Relaxed structures from a DFT study of TiNBr3 adsorbed on N/Ti-terminated TiN(100)

They can include metastable forms and reference structures, such as a clean host or a free molecule. Learned potentials proposed many of the starting structures, and made any amorphous part.

A slab (Br3N49Ti49), relaxed in rev-vdW-DF2 with the first 48 atoms held:
101
Lattice="10.7848 0 0 -4.148 9.9552 0 0 0 25" pbc="T T F"
N 0.01 0 6
Ti 2.084 0.415 6
N 4.158 0.83 6
Ti 6.232 1.244 6
N 8.306 1.659 6
Ti -0.405 2.074 6
N 1.669 2.489 6
Ti 3.743 2.904 6
N 5.817 3.318 6
Ti 7.891 3.733 6
N -0.82 4.148 6
Ti 1.254 4.563 6
N 3.328 4.978 6
Ti 5.402 5.392 6
N 7.476 5.807 6
Ti -1.234 6.222 6
N 0.84 6.637 6
Ti 2.914 7.052 6
N 4.988 7.466 6
Ti 7.062 7.881 6
N -1.649 8.296 6
Ti 0.425 8.711 6
N 2.499 9.126 6
Ti 4.573 9.54 6
Ti 0.01 0 8.115
N 2.084 0.415 8.115
Ti 4.158 0.83 8.115
N 6.232 1.244 8.115
Ti 8.306 1.659 8.115
N -0.405 2.074 8.115
Ti 1.669 2.489 8.115
N 3.743 2.904 8.115
Ti 5.817 3.318 8.115
N 7.891 3.733 8.115
Ti -0.82 4.148 8.115
N 1.254 4.563 8.115
Ti 3.328 4.978 8.115
N 5.402 5.392 8.115
Ti 7.476 5.807 8.115
N -1.234 6.222 8.115
Ti 0.84 6.637 8.115
N 2.914 7.052 8.115
Ti 4.988 7.466 8.115
N 7.062 7.881 8.115
Ti -1.649 8.296 8.115
N 0.425 8.711 8.115
Ti 2.499 9.126 8.115
N 4.573 9.54 8.115
N 0.008 0.002 10.239
Ti 2.075 0.42 10.21
N 4.159 0.829 10.241
Ti 6.244 1.289 10.224
Ti -0.44 2.097 10.224
N 1.669 2.489 10.245
Ti 3.774 2.911 10.208
Ti 1.227 4.556 10.222
N 3.329 4.978 10.239
Ti 5.439 5.352 10.223
Ti -1.252 6.196 10.226
N 0.837 6.636 10.241
Ti 2.919 7.044 10.208
N 4.987 7.461 10.241
Ti 7.064 7.858 10.22
N -1.649 8.294 10.241
Ti 0.424 8.707 10.216
N 2.496 9.13 10.244
Ti 4.569 9.567 10.219
N 8.302 1.667 10.257
N 5.827 3.32 10.271
N -0.834 4.147 10.266
N 7.478 5.8 10.258
Ti 7.885 3.732 10.37
Ti 4.147 0.812 12.23
Ti 1.667 2.473 12.233
Ti 3.309 4.99 12.225
Ti 0.842 6.651 12.235
Ti 4.969 7.477 12.227
Ti -1.637 8.31 12.232
Ti 2.483 9.107 12.232
Ti -4.123 9.946 12.227
N 6.209 1.21 12.317
N -0.389 2.062 12.328
N 3.711 2.895 12.345
N 1.286 4.569 12.335
N 5.373 5.414 12.312
N -1.222 6.246 12.332
N 7.055 7.914 12.329
N 4.575 9.507 12.329
N 2.083 0.416 12.374
Ti 8.329 1.575 12.353
Ti -0.724 4.171 12.367
Ti 7.468 5.897 12.353
N 2.913 7.051 12.371
N 0.423 8.713 12.376
N 7.895 3.736 12.513
Ti 5.729 3.301 12.613
N 5.985 3.35 14.425
Ti 7.709 3.698 14.507
Br 8.354 1.272 15.01
Br -0.434 4.228 15.007
Br 7.368 6.183 15.012

A slab (Br3N49Ti49), relaxed in rev-vdW-DF2 with the first 48 atoms held:
101
Lattice="10.7848 0 0 -4.148 9.9552 0 0 0 25" pbc="T T F"
N 0.01 0 6
Ti 2.084 0.415 6
N 4.158 0.83 6
Ti 6.232 1.244 6
N 8.306 1.659 6
Ti -0.405 2.074 6
N 1.669 2.489 6
Ti 3.743 2.904 6
N 5.817 3.318 6
Ti 7.891 3.733 6
N -0.82 4.148 6
Ti 1.254 4.563 6
N 3.328 4.978 6
Ti 5.402 5.392 6
N 7.476 5.807 6
Ti -1.234 6.222 6
N 0.84 6.637 6
Ti 2.914 7.052 6
N 4.988 7.466 6
Ti 7.062 7.881 6
N -1.649 8.296 6
Ti 0.425 8.711 6
N 2.499 9.126 6
Ti 4.573 9.54 6
Ti 0.01 0 8.115
N 2.084 0.415 8.115
Ti 4.158 0.83 8.115
N 6.232 1.244 8.115
Ti 8.306 1.659 8.115
N -0.405 2.074 8.115
Ti 1.669 2.489 8.115
N 3.743 2.904 8.115
Ti 5.817 3.318 8.115
N 7.891 3.733 8.115
Ti -0.82 4.148 8.115
N 1.254 4.563 8.115
Ti 3.328 4.978 8.115
N 5.402 5.392 8.115
Ti 7.476 5.807 8.115
N -1.234 6.222 8.115
Ti 0.84 6.637 8.115
N 2.914 7.052 8.115
Ti 4.988 7.466 8.115
N 7.062 7.881 8.115
Ti -1.649 8.296 8.115
N 0.425 8.711 8.115
Ti 2.499 9.126 8.115
N 4.573 9.54 8.115
Ti 2.08 0.453 10.241
Ti 6.212 1.234 10.226
N 8.311 1.659 10.25
Ti -0.363 2.071 10.226
Ti 3.71 2.876 10.226
N 5.811 3.315 10.249
Ti 7.9 3.734 10.219
N -0.817 4.143 10.242
Ti 1.256 4.523 10.21
N 3.33 4.976 10.245
Ti 5.41 5.396 10.223
N 7.477 5.808 10.241
Ti -1.239 6.215 10.22
N 0.84 6.635 10.243
Ti 2.916 7.062 10.221
N 4.988 7.466 10.243
Ti 7.056 7.889 10.226
N -1.651 8.304 10.25
Ti 0.421 8.737 10.222
N 2.499 9.128 10.242
Ti 4.58 9.539 10.227
N 0.013 0 10.255
N 4.152 0.831 10.253
N 1.67 2.488 10.266
Ti 8.301 1.655 12.236
Ti 5.825 3.32 12.237
Ti -0.821 4.15 12.237
Ti 3.33 4.981 12.235
Ti 7.477 5.804 12.235
Ti 0.84 6.644 12.227
Ti 4.987 7.464 12.24
Ti -1.649 8.282 12.239
Ti 2.498 9.123 12.236
N 2.084 0.406 12.349
Ti 4.159 0.826 12.322
N -0.42 2.078 12.342
N 3.756 2.917 12.343
N 1.251 4.589 12.321
N 0.426 8.695 12.345
Ti -4.139 9.949 12.32
N 6.242 1.247 12.361
N 7.891 3.729 12.378
N 5.402 5.389 12.381
N -1.232 6.222 12.379
N 2.911 7.049 12.379
N 7.064 7.865 12.35
N 4.565 9.538 12.363
Ti 1.663 2.521 12.606
N 1.639 2.636 14.473
Br 4.214 0.584 15.109
Br 6.692 9.71 15.115
Ti 1.895 1.373 15.592
Br 1.732 2.208 17.808
